Relaxed structures from a DFT study of these cases:
- an O vacancy with 2 N in place of 2 O beside it near the interface of amorphous Al2O3 on amorphous InGaZnO4
- an O vacancy near the interface of amorphous Al2O3 on amorphous InGaZnO4

They can include metastable forms and reference structures, such as a clean host or a free molecule. Learned potentials proposed many of the starting structures, and made any amorphous part.

A periodic cell (Al52Ga20In20N2O155Zn20), relaxed in r2SCAN:
269
Lattice="11 0 0 0 11 0 0 0 25.6374" pbc="T T T"
O 0.13 9.947 0.204
Ga 8.359 3.678 0.26
O 7.318 9.097 0.418
In 2.617 4.046 0.505
Zn 3.432 0.591 0.693
Zn 6.447 10.742 0.804
O 9.026 5.266 0.983
In 10.944 6.108 1.125
O 1.243 7.795 1.12
In 9.314 8.965 1.109
O 5.792 3.108 1.248
N 3.863 5.531 1.193
In 3.329 7.511 1.178
Ga 5.625 5.059 1.308
O 9.117 2.635 1.613
O 3.264 9.864 1.617
O 0.369 0.917 1.736
O 2.997 2.235 1.652
Zn 0.035 2.872 1.656
Zn 1.379 9.806 1.816
O 0.92 4.488 2.173
O 5.683 0.204 2.476
O 8.735 10.48 2.487
O 9.655 7.426 2.566
Ga 5.832 2.03 2.661
N 6.485 5.613 2.897
Zn 8.437 5.66 2.857
O 4.34 7.803 3.028
Ga 10.291 0.268 3.083
Ga 2.846 2.033 3.467
Zn 8.867 2.863 3.518
O 0.351 9.707 3.492
In 4.22 9.878 3.565
O 1.188 6.746 3.682
O 7.232 1.965 3.819
O 4.618 2.638 3.936
Ga 1.411 4.898 3.946
Zn 5.122 4.705 4.035
Ga 10.79 7.915 3.966
O 2.848 0.369 4.206
In 7.386 10.848 4.241
O 9.402 4.518 4.292
Zn 3.035 7.08 4.317
In 6.133 7.309 4.255
O 1.616 3.028 4.35
O 10.103 1.438 4.485
O 3.277 5.143 4.567
O 6.004 9.36 4.556
Zn 1.544 10.132 5.035
O 7.933 6.937 5.238
O 2.954 8.821 5.151
Ga 5.669 2.392 5.583
Zn 0.09 3.037 5.629
O 6.207 4.159 5.619
O 8.8 10.07 5.577
O 10.707 8.121 5.766
O 0.891 4.953 5.876
O 6.561 0.876 5.986
In 8.331 5.01 5.999
O 5.03 6.812 6.09
In 2.793 4.071 6.399
In 9.802 0.591 6.518
O 4.093 2.324 6.625
In 8.735 8.249 6.699
Zn 0.346 6.553 6.763
O 0.852 10.761 6.755
In 3.925 8.309 6.948
O 9.709 2.677 7.018
Zn 2.689 0.929 7.093
O 1.464 2.559 7.17
O 4.153 10.405 7.34
Zn 5.666 5.404 7.36
O 9.512 6.298 7.475
O 1.773 7.702 7.641
In 6.358 10.831 7.73
O 7.461 4.485 7.837
O 7.079 8.849 7.894
Ga 0.828 9.302 7.917
O 4.005 4.521 8.061
O 8.44 0.459 8.172
In 8.072 2.588 8.518
Ga 4.376 2.714 8.57
O 10.121 9.053 8.633
O 6.058 1.907 8.653
In 0.24 3.071 8.794
O 3.292 1.182 9.118
Zn 8.589 5.532 9.061
O 4.199 8.337 9.075
Ga 3.857 10.231 9.239
O 5.918 6.127 9.262
O 1.943 9.776 9.379
O 10.924 1.137 9.541
Zn 2.26 7.609 9.595
O 9.447 3.808 9.673
In 6.301 8.145 9.692
O 5.655 10.428 9.883
O 1.684 3.912 10.021
In 9.333 10.955 10.027
Zn 1.623 0.543 10.107
Ga 9.988 7.915 10.154
Ga 4.676 5.282 10.294
O 8.325 7.07 10.263
O 4.529 3.413 10.403
O 0.492 6.948 10.417
Zn 6.078 1.331 10.568
O 8.033 1.534 10.608
O 3.193 6.394 10.766
Ga 2.866 3.016 11.202
O 9.741 9.382 11.323
In 1.201 5.335 11.612
O 2.171 1.406 11.7
In 9.192 2.864 11.716
O 3.402 9.341 11.809
O 5.433 5.914 12
Zn 7.525 6.273 11.972
Ga 4.229 7.492 11.964
O 5.911 8.466 11.966
O 5.199 1.229 12.254
O 10.961 3.673 12.271
Zn 5.038 10.322 12.313
O 8.117 4.533 12.414
O 2.817 4.228 12.562
O 10.099 1.058 12.752
Ga 0.92 1.276 13.02
Ga 9.796 8.948 13.127
O 8.316 7.738 13.247
Ga 2.298 9.111 13.292
Zn 4.359 4.89 13.403
O 0.549 8.282 13.423
O 3.26 7.35 13.501
Ga 5.922 2.035 13.693
O 0.585 5.615 13.665
O 7.775 2.181 13.791
Ga 6.699 8.434 13.769
O 1.534 10.751 13.864
O 5.865 3.842 14.042
Al 0.057 3.994 14.052
Al 7.751 4.051 14.068
O 6.262 10.186 14.056
O 0.961 2.499 14.35
O 9.496 9.927 14.64
Al 0.654 6.997 14.658
In 9.308 1.057 14.777
O 9.441 3.811 14.855
O 7.472 5.57 15.056
O 3.129 9.242 15.093
O 5.737 7.599 15.224
O 4.123 5.696 15.338
Al 3.651 7.512 15.311
O 5.31 1.44 15.377
O 10.227 7.242 15.648
Al 1.946 10.45 15.586
Al 6.185 10.923 15.654
O 3.066 3.399 15.825
Al 5.822 5.673 15.814
O 1.984 6.788 15.754
Al 8.663 6.488 16.04
Al 1.408 2.519 16.081
O 0.672 4.265 16.118
Al 2.458 5.055 16.075
Al 9.84 8.974 16.128
O 7.818 0.317 16.221
O 2.241 0.986 16.301
O 0.51 9.659 16.345
Al 4.595 2.762 16.393
O 8.181 8.226 16.371
O 10.53 1.869 16.492
Al 9.825 3.581 16.669
O 5.736 4.095 16.782
O 5.543 9.752 16.8
Al 6.502 8.197 16.921
O 8.932 5.155 17.214
O 8.069 2.83 17.251
O 3.971 7.667 17.302
O 6.626 6.369 17.385
Al 7.267 4.346 17.627
O 2.757 10.177 17.737
Al 7.89 1.17 17.759
Al 4.205 9.309 17.849
O 4.282 1.942 17.912
O 2.538 5.211 17.853
Al 1.022 9.578 18.045
Al 2.638 1.05 18.125
O 1.545 2.566 18.061
Al 2.746 6.873 18.338
O 10.326 3.514 18.501
O 10.169 9.079 18.454
O 6.472 0.568 18.646
Al 10.881 1.783 18.613
Al 1.171 4.3 18.621
O 1.382 7.95 18.568
O 9.313 0.816 18.735
O 6.716 8.491 18.712
O 0.851 0.177 18.825
O 0.135 5.741 18.912
Al 7.2 6.786 19.148
Al 9.461 5.045 19.2
O 8.941 6.839 19.32
Al 10.696 7.436 19.25
Al 5.091 1.539 19.449
O 7.447 4.752 19.352
Al 9.491 10.287 19.588
O 4.552 9.358 19.655
Al 6.377 9.983 19.754
O 3.331 0.91 19.882
O 3.476 6.737 19.955
O 1.934 4.229 20.33
O 0.447 1.899 20.428
O 5.96 6.413 20.394
O 7.996 10.171 20.442
O 5.909 2.855 20.456
Al 0.962 0.174 20.698
Al 6.158 4.661 20.816
Al 4.847 7.789 20.751
O 5.579 0.367 20.872
O 9.739 4.707 20.931
O 2.093 9.733 20.879
Al 3.751 10.514 20.933
O 0.09 7.482 20.982
O 10.436 10.324 21.037
Al 2.959 5.482 21.086
Al 1.304 2.989 21.445
O 6.21 8.802 21.482
Al 6.624 1.688 21.718
O 4.396 4.649 21.804
Al 0.061 5.757 21.771
Al 1.634 8.15 21.78
O 1.804 6.285 22.139
O 3.652 8.123 22.083
Al 7.612 9.669 22.079
O 8.22 2.421 22.155
Al 8.85 4.237 22.399
O 7.112 4.876 22.388
O 0.963 0.443 22.504
O 2.673 2.418 22.479
O 0.476 3.987 22.599
O 3.823 10.927 22.74
Al 10.568 10.253 22.843
Al 4.138 3.271 22.916
O 7.128 0.195 22.959
O 9.819 5.935 23.048
O 9.027 9.091 22.973
O 5.505 2.117 23.078
Al 2.411 0.826 23.302
O 0.691 8.833 23.259
Al 5.384 0.165 23.623
Al 9.368 7.471 23.694
Al 4.109 8.207 23.745
Al 8.603 1.688 23.765
Al 6.587 5.739 23.862
O 9.935 0.544 24.099
O 9.318 3.553 24.112
O 7.7 7.105 24.124
O 5.41 9.414 24.157
Al 0.097 3.922 24.295
O 5.289 6.935 24.277
O 4.115 3.414 24.659
Al 6.535 8.221 24.774
O 2.773 8.268 24.821
O 2.064 0.516 24.954
Al 0.955 8.478 25.032
O 7.481 2.084 25.074
Al 5.732 2.635 25.126
O 6.644 4.594 25.196
O 0.99 5.144 25.166
O 10.219 7.676 25.22
O 5.194 0.816 25.305
O 0.505 2.561 25.326
Al 0.336 0.757 25.476

A periodic cell (Al52Ga20In20N2O155Zn20, charge +1, net moment 1 μB), relaxed in r2SCAN:
269
Lattice="11 0 0 0 11 0 0 0 25.6374" pbc="T T T"
O 0.143 9.954 0.209
Ga 8.403 3.643 0.257
O 7.341 9.1 0.42
In 2.548 3.939 0.497
Zn 3.476 0.562 0.698
Zn 6.453 10.73 0.798
O 9.047 5.233 0.991
N 3.929 5.554 0.982
In 10.956 6.103 1.111
O 1.253 7.785 1.106
In 9.332 8.965 1.132
O 5.794 3.091 1.244
In 3.331 7.607 1.153
Ga 5.736 5.016 1.271
O 9.115 2.602 1.635
O 3.267 9.826 1.605
O 3.039 2.213 1.657
Zn 0.015 2.859 1.707
O 0.383 0.909 1.761
Zn 1.377 9.841 1.818
O 0.979 4.465 2.134
O 5.596 0.197 2.403
O 8.771 10.449 2.545
O 9.676 7.393 2.555
Ga 5.834 1.989 2.655
N 6.479 5.575 2.889
Zn 8.456 5.622 2.87
O 4.34 7.717 2.99
Ga 10.326 0.249 3.139
Ga 2.87 1.989 3.475
O 0.379 9.673 3.494
In 4.251 9.835 3.549
Zn 8.863 2.793 3.559
O 1.224 6.704 3.646
O 7.227 1.885 3.816
O 4.637 2.599 3.942
Ga 1.403 4.856 3.941
Ga 10.824 7.871 3.949
Zn 5.176 4.644 4.077
O 2.86 0.313 4.169
O 1.599 2.975 4.305
O 9.397 4.479 4.266
Zn 3.057 7.033 4.348
In 6.166 7.272 4.261
In 7.477 10.813 4.333
O 10.089 1.393 4.547
O 3.295 5.083 4.498
O 6.067 9.326 4.455
Zn 1.579 10.071 5.037
O 3.023 8.786 5.14
O 7.962 6.899 5.24
Ga 5.692 2.322 5.598
Zn 0.104 2.92 5.626
O 6.251 4.087 5.624
O 10.753 8.062 5.741
O 8.853 10.06 5.708
O 0.901 4.898 5.843
O 6.606 0.828 6.036
In 8.373 4.967 6.01
O 5.034 6.753 6.057
In 2.8 4.019 6.358
O 4.089 2.268 6.59
In 9.853 0.522 6.749
In 8.79 8.196 6.736
Zn 0.391 6.506 6.753
O 0.919 10.707 6.757
In 3.985 8.272 6.964
Zn 2.709 0.868 7.091
O 9.707 2.639 7.052
O 1.47 2.519 7.151
Zn 5.68 5.363 7.37
O 9.557 6.212 7.447
O 4.199 10.359 7.359
O 1.848 7.635 7.614
O 7.472 4.476 7.846
In 6.416 10.804 7.807
O 7.055 8.787 7.865
Ga 0.878 9.223 7.893
O 4 4.482 8.009
O 8.45 0.425 8.379
In 8.06 2.582 8.547
Ga 4.358 2.691 8.539
O 10.165 8.903 8.499
O 6.041 1.9 8.631
In 0.253 3.071 8.775
O 3.297 1.156 9.095
Zn 8.609 5.532 9.055
O 4.228 8.299 9.098
O 5.913 6.087 9.269
Ga 3.872 10.189 9.254
O 10.926 1.077 9.388
O 1.96 9.728 9.368
Zn 2.27 7.561 9.589
O 9.478 3.827 9.674
In 6.326 8.109 9.689
O 5.649 10.431 9.934
Zn 1.617 0.524 10.03
O 1.675 3.912 10.021
Ga 9.998 7.935 10.098
O 8.332 7.073 10.244
Ga 4.689 5.26 10.328
In 9.357 0.191 10.392
O 4.518 3.39 10.388
O 0.49 6.944 10.412
Zn 5.991 1.41 10.566
O 7.931 1.723 10.664
O 3.192 6.361 10.781
Ga 2.854 3.008 11.195
O 9.739 9.369 11.292
O 2.142 1.39 11.637
In 1.199 5.334 11.618
In 9.163 3.025 11.712
O 3.418 9.329 11.789
O 5.425 5.898 12.018
Zn 7.51 6.345 11.98
Ga 4.229 7.482 11.966
O 5.927 8.436 11.977
O 5.173 1.228 12.274
O 10.988 3.636 12.306
Zn 5.069 10.314 12.258
O 10.061 1 12.486
O 8.123 4.633 12.469
O 2.803 4.191 12.583
Ga 0.866 1.263 12.923
Ga 9.804 8.939 13.098
O 8.315 7.765 13.263
Ga 2.297 9.116 13.262
Zn 4.354 4.862 13.415
O 0.547 8.282 13.405
O 3.248 7.358 13.495
O 0.549 5.617 13.645
Ga 5.946 2.017 13.692
O 7.81 2.196 13.767
Ga 6.694 8.45 13.789
O 1.496 10.753 13.806
O 5.874 3.823 14.039
Al 0.05 3.994 14.099
Al 7.732 4.081 14.093
O 6.273 10.205 14.057
O 0.768 2.362 14.361
Al 0.643 6.999 14.639
O 9.515 9.979 14.587
In 9.329 1.093 14.759
O 9.41 3.823 14.877
O 7.448 5.592 15.08
O 3.091 9.255 15.08
O 5.722 7.618 15.237
O 4.111 5.702 15.329
Al 3.626 7.525 15.304
O 5.33 1.454 15.385
Al 1.899 10.467 15.532
O 10.213 7.269 15.623
O 1.968 6.784 15.739
Al 6.195 10.934 15.661
O 3.047 3.383 15.776
Al 5.801 5.712 15.836
O 0.673 4.253 16.012
Al 2.448 5.048 16.049
Al 8.657 6.511 16.04
Al 1.38 2.502 16.066
Al 9.825 9.007 16.078
O 7.834 0.333 16.219
O 2.22 0.977 16.288
O 0.483 9.687 16.338
Al 4.587 2.776 16.379
O 8.174 8.259 16.353
O 10.499 1.879 16.534
Al 9.782 3.584 16.685
O 5.713 4.123 16.789
O 5.538 9.768 16.806
Al 6.502 8.222 16.93
O 8.931 5.18 17.221
O 8.049 2.857 17.262
O 3.953 7.68 17.29
O 6.623 6.395 17.4
Al 7.248 4.379 17.633
Al 7.888 1.189 17.759
O 2.511 5.211 17.829
Al 4.192 9.321 17.846
O 2.748 10.192 17.763
O 4.267 1.958 17.901
O 1.538 2.582 18.04
Al 1.01 9.595 18.039
Al 2.628 1.056 18.116
Al 2.731 6.875 18.323
O 10.331 3.541 18.498
O 10.175 9.101 18.486
O 6.465 0.592 18.645
Al 10.872 1.798 18.605
O 1.374 7.96 18.556
Al 1.181 4.301 18.657
O 6.723 8.515 18.719
O 0.841 0.197 18.825
O 9.3 0.844 18.756
O 0.152 5.75 18.963
Al 9.463 5.065 19.206
Al 7.206 6.81 19.159
O 8.947 6.855 19.32
Al 10.697 7.459 19.26
Al 5.08 1.564 19.441
O 7.444 4.774 19.359
Al 9.491 10.312 19.6
O 4.556 9.377 19.656
Al 6.377 10.013 19.75
O 3.327 0.934 19.884
O 3.482 6.743 19.936
O 1.974 4.221 20.337
O 0.457 1.923 20.425
O 5.969 6.438 20.409
O 7.993 10.189 20.447
O 5.896 2.882 20.459
Al 0.962 0.195 20.697
Al 4.849 7.809 20.743
Al 6.164 4.684 20.818
O 5.58 0.395 20.88
O 9.729 4.721 20.939
O 2.093 9.749 20.883
Al 3.748 10.533 20.924
O 0.074 7.511 20.996
Al 2.969 5.503 21.084
O 10.432 10.36 21.052
Al 1.323 2.994 21.454
O 6.204 8.825 21.501
Al 6.617 1.721 21.712
O 4.403 4.683 21.826
Al 0.054 5.774 21.762
Al 1.629 8.165 21.776
O 1.798 6.299 22.123
O 3.654 8.117 22.079
Al 7.619 9.682 22.08
O 8.219 2.433 22.158
Al 8.856 4.237 22.406
O 7.116 4.88 22.4
O 0.973 0.465 22.51
O 2.686 2.434 22.509
O 0.482 3.994 22.594
O 3.829 10.929 22.738
Al 10.577 10.273 22.849
Al 4.143 3.305 22.928
O 7.144 0.216 22.971
O 9.033 9.111 22.982
O 5.51 2.148 23.096
O 9.833 5.94 23.064
Al 2.424 0.831 23.31
O 0.697 8.85 23.264
Al 5.392 0.162 23.607
Al 9.378 7.486 23.688
Al 4.124 8.214 23.733
Al 8.587 1.661 23.751
Al 6.596 5.754 23.859
O 9.95 0.562 24.115
O 9.336 3.55 24.121
O 7.702 7.121 24.105
O 5.42 9.418 24.16
Al 0.108 3.936 24.287
O 5.289 6.939 24.323
O 4.127 3.466 24.683
Al 6.551 8.234 24.776
O 2.782 8.271 24.808
O 2.083 0.533 24.969
Al 0.952 8.484 25.028
O 7.489 2.095 25.073
Al 5.735 2.615 25.114
O 6.662 4.623 25.211
O 1.03 5.151 25.153
O 10.22 7.681 25.223
O 5.2 0.815 25.283
O 0.546 2.589 25.355
Al 0.35 0.769 25.487

A periodic cell (Al52Ga20In20N2O155Zn20, charge +1, net moment 1 μB), relaxed in r2SCAN:
269
Lattice="11 0 0 0 11 0 0 0 25.6374" pbc="T T T"
Ga 8.4 3.626 0.317
O 7.657 9.498 0.282
O 0.256 9.977 0.267
In 2.569 3.928 0.513
Zn 6.92 0.228 0.689
Zn 3.615 0.539 0.714
O 9.153 5.184 1.021
N 3.986 5.532 0.976
In 3.447 7.598 1.067
O 1.343 7.785 1.096
O 5.813 3.013 1.228
In 0.037 6.122 1.16
In 9.459 9.043 1.194
Ga 5.761 4.931 1.279
O 3.344 9.783 1.548
O 3.079 2.192 1.645
O 9.079 2.561 1.676
Zn 10.972 2.891 1.739
O 0.451 0.96 1.831
Zn 1.484 9.755 1.874
O 5.684 0.197 2.206
O 1.014 4.443 2.16
O 9.738 7.414 2.558
O 8.884 10.489 2.637
Ga 5.836 1.946 2.668
N 6.528 5.511 2.884
Zn 8.503 5.593 2.871
O 4.418 7.689 2.944
Ga 10.447 0.264 3.22
Ga 2.897 1.966 3.449
In 4.397 9.823 3.437
O 0.467 9.662 3.528
Zn 8.855 2.761 3.613
O 1.254 6.69 3.635
O 7.218 1.854 3.857
O 4.656 2.58 3.948
Ga 1.451 4.84 3.954
Ga 10.872 7.866 3.979
O 2.958 0.262 4.067
Zn 5.213 4.617 4.09
In 6.218 7.244 4.236
O 1.676 2.955 4.344
O 9.42 4.452 4.28
Zn 3.105 7.035 4.282
O 6.185 9.311 4.366
In 7.591 10.805 4.396
O 3.334 5.09 4.498
O 10.129 1.414 4.596
Zn 1.733 10.065 5.031
O 3.146 8.765 5.107
O 8.021 6.889 5.219
Ga 5.721 2.279 5.595
Zn 0.116 2.904 5.629
O 6.279 4.048 5.637
O 0.919 4.867 5.834
O 10.796 8.034 5.766
O 8.949 10.074 5.787
In 8.389 4.956 6.016
O 6.611 0.775 6.054
O 5.123 6.735 6.058
In 2.823 3.967 6.328
O 4.107 2.224 6.585
In 8.82 8.182 6.743
O 1.008 10.669 6.735
Zn 0.415 6.462 6.761
In 9.948 0.5 6.893
In 4.042 8.236 6.955
Zn 2.731 0.841 7.115
O 9.715 2.628 7.082
O 1.48 2.495 7.153
Zn 5.695 5.333 7.379
O 4.22 10.324 7.378
O 9.58 6.191 7.455
O 1.899 7.585 7.592
Ga 0.924 9.168 7.846
In 6.417 10.781 7.835
O 7.487 4.472 7.854
O 7.069 8.761 7.869
O 4.005 4.455 7.987
O 8.431 0.406 8.412
Ga 4.357 2.674 8.533
O 10.204 8.884 8.461
O 6.037 1.888 8.63
In 8.052 2.573 8.55
In 0.256 3.06 8.765
O 3.3 1.135 9.102
Zn 8.631 5.512 9.064
O 4.245 8.262 9.103
O 10.921 1.008 9.25
O 5.918 6.051 9.288
Ga 3.874 10.149 9.268
O 1.968 9.691 9.352
Zn 2.283 7.52 9.572
O 9.493 3.81 9.684
In 6.338 8.076 9.69
Zn 1.599 0.495 9.99
O 1.675 3.883 10.02
O 5.642 10.418 9.956
Ga 10.013 7.918 10.057
O 8.344 7.059 10.236
In 9.357 0.205 10.388
O 4.511 3.372 10.39
Ga 4.694 5.24 10.351
O 0.493 6.91 10.378
Zn 5.978 1.415 10.57
O 7.91 1.738 10.658
O 3.185 6.332 10.789
Ga 2.85 2.974 11.194
O 9.737 9.354 11.234
O 2.11 1.359 11.609
In 1.19 5.305 11.603
In 9.15 3.021 11.712
O 3.405 9.327 11.786
O 5.412 5.887 12.038
Zn 7.507 6.346 11.982
Ga 4.211 7.474 11.968
O 5.91 8.423 11.977
Zn 5.066 10.308 12.232
O 5.154 1.224 12.277
O 10.992 3.596 12.309
O 10.062 0.982 12.369
O 8.12 4.634 12.468
O 2.784 4.149 12.593
Ga 0.838 1.241 12.899
Ga 9.787 8.941 13.029
O 8.296 7.777 13.243
Ga 2.279 9.129 13.26
Zn 4.335 4.836 13.417
O 0.525 8.288 13.376
O 3.217 7.361 13.487
O 0.494 5.611 13.601
Ga 5.944 1.997 13.695
O 7.814 2.186 13.753
Ga 6.672 8.456 13.784
O 1.467 10.751 13.821
O 5.864 3.804 14.031
Al 0.013 3.985 14.095
Al 7.708 4.082 14.086
O 6.267 10.213 14.058
O 0.61 2.28 14.38
O 9.485 10.023 14.488
Al 0.613 6.989 14.593
In 9.345 1.136 14.781
O 9.373 3.826 14.884
O 7.415 5.6 15.061
O 3.034 9.242 15.089
O 5.695 7.621 15.226
O 4.083 5.694 15.318
Al 3.584 7.515 15.295
O 5.333 1.459 15.399
O 10.168 7.277 15.55
Al 1.848 10.453 15.568
O 1.924 6.766 15.708
Al 6.202 10.94 15.667
O 3.019 3.369 15.763
Al 5.773 5.719 15.832
O 0.654 4.25 15.942
Al 9.767 9.02 15.934
Al 2.415 5.036 16.033
Al 8.623 6.519 16.02
Al 1.332 2.504 16.067
O 7.851 0.334 16.226
O 2.171 0.988 16.278
O 8.15 8.283 16.319
Al 4.561 2.771 16.387
O 0.373 9.706 16.357
O 10.461 1.905 16.586
Al 9.738 3.608 16.695
O 5.682 4.131 16.794
O 5.499 9.774 16.782
Al 6.475 8.236 16.914
O 8.909 5.208 17.209
O 8.023 2.872 17.266
O 3.9 7.677 17.257
O 6.609 6.409 17.381
Al 7.223 4.396 17.639
O 2.66 10.184 17.707
Al 7.883 1.199 17.772
O 2.444 5.214 17.811
Al 4.121 9.333 17.787
O 4.227 1.946 17.912
O 1.508 2.612 18.027
Al 2.575 1.065 18.109
Al 0.917 9.6 18.065
Al 2.669 6.881 18.291
O 10.309 3.592 18.495
O 1.319 7.96 18.544
O 6.446 0.594 18.619
Al 10.836 1.842 18.603
Al 1.152 4.312 18.705
O 6.71 8.53 18.688
O 10.191 9.153 18.686
O 0.806 0.236 18.809
O 9.271 0.894 18.817
O 0.141 5.771 19.068
Al 7.186 6.832 19.149
Al 9.437 5.089 19.239
O 8.926 6.873 19.334
Al 10.667 7.49 19.34
Al 5.068 1.583 19.447
O 7.438 4.798 19.356
O 4.488 9.398 19.575
Al 6.336 10.018 19.708
Al 9.499 10.396 19.713
O 3.221 0.929 19.903
O 3.427 6.751 19.896
O 0.443 1.985 20.4
O 1.955 4.221 20.357
O 5.937 6.46 20.371
O 5.918 2.884 20.45
O 7.969 10.177 20.46
Al 1.036 0.283 20.642
Al 4.774 7.808 20.671
O 5.52 0.422 20.835
Al 6.14 4.709 20.829
O 2.042 9.768 20.876
Al 3.732 10.518 20.915
O 9.7 4.726 20.97
Al 2.942 5.517 21.064
O 0.016 7.543 21.09
O 10.432 10.504 21.184
O 6.077 8.877 21.374
Al 1.343 2.981 21.491
O 4.402 4.714 21.72
Al 6.563 1.725 21.773
Al 0.024 5.772 21.791
Al 1.619 8.196 21.797
O 3.604 8.16 22.03
Al 7.477 9.652 22.029
O 1.772 6.304 22.127
O 8.232 2.365 22.209
O 1.152 0.675 22.449
Al 8.828 4.189 22.413
O 7.145 4.9 22.398
O 2.779 2.547 22.519
O 0.453 3.961 22.625
O 3.868 10.931 22.736
O 6.988 0.144 22.944
Al 10.874 10.529 22.886
Al 4.193 3.465 22.958
O 5.627 2.431 23.125
O 9.796 5.847 23.14
O 8.407 8.784 23.24
Al 2.58 0.968 23.345
O 0.725 8.998 23.285
Al 4.178 7.929 23.667
Al 5.354 10.87 23.68
Al 8.688 1.693 23.811
Al 6.545 5.663 23.914
O 5.042 6.467 23.931
Al 9.234 7.269 23.896
O 10.037 0.552 24.115
O 9.316 3.479 24.177
O 5.497 9.137 24.152
Al 0.099 3.94 24.323
O 7.617 6.904 24.598
Al 7.107 8.584 24.575
O 4.099 3.468 24.723
O 2.825 8.2 24.735
O 2.16 0.582 24.972
Al 5.744 2.598 25.037
Al 1.011 8.499 25.02
O 5.188 0.796 25.165
O 7.538 1.866 25.172
O 6.71 4.425 25.196
O 1.039 5.148 25.177
O 10.284 7.702 25.224
O 0.542 2.597 25.4
Al 0.486 0.792 25.602
